Relaxed crystal structures

HoCuAl2 (R-3m), relaxed in r2SCAN:
{"group": "R-3m", "cell": {"a": 5.418, "c": 24.953}, "sites": [["Ho", "3a", 0, 0, 0], ["Ho", "6c", 0, 0, 0.1423], ["Cu", "3b", 0, 0, 0.5], ["Cu", "6c", 0, 0, 0.3345], ["Al", "18h", 0.5007, 0.4993, 0.0806]]}

LiHoAl2 (Fm-3m), relaxed in r2SCAN:
{"group": "Fm-3m", "cell": {"a": 6.817}, "sites": [["Ho", "4a", 0, 0, 0], ["Li", "4b", 0.5, 0.5, 0.5], ["Al", "8c", 0.25, 0.25, 0.25]]}

LiHoIn2 (Fm-3m), relaxed in r2SCAN:
{"group": "Fm-3m", "cell": {"a": 7.191}, "sites": [["Ho", "4a", 0, 0, 0], ["Li", "4b", 0.5, 0.5, 0.5], ["In", "8c", 0.25, 0.25, 0.25]]}

Ho2Cu2GaSi (P3m1), relaxed in r2SCAN:
{"group": "P3m1", "cell": {"a": 4.175, "c": 7.338}, "sites": [["Ho", "1a", 0, 0, 0.245], ["Ho", "1a", 0, 0, 0.7496], ["Cu", "1b", "1/3", "2/3", 0.0234], ["Si", "1c", "2/3", "1/3", 0.9829], ["Ga", "1b", "1/3", "2/3", 0.4803], ["Cu", "1c", "2/3", "1/3", 0.5204]]}

LiHoIn2 (Cmcm), relaxed in r2SCAN:
{"group": "Cmcm", "cell": {"a": 6.961, "b": 10.759, "c": 4.86}, "sites": [["Li", "4c", 0, 0.1533, 0.25], ["Ho", "4c", 0, 0.6522, 0.25], ["In", "8g", 0.2269, 0.9082, 0.25]]}

HoCuAl2 (Cmcm), relaxed in PBEsol:
{"group": "Cmcm", "cell": {"a": 4.185, "b": 9.958, "c": 6.696}, "sites": [["Ho", "4c", 0, 0.4281, 0.25], ["Cu", "4c", 0, 0.7109, 0.25], ["Al", "8f", 0, 0.1397, 0.0525]]}
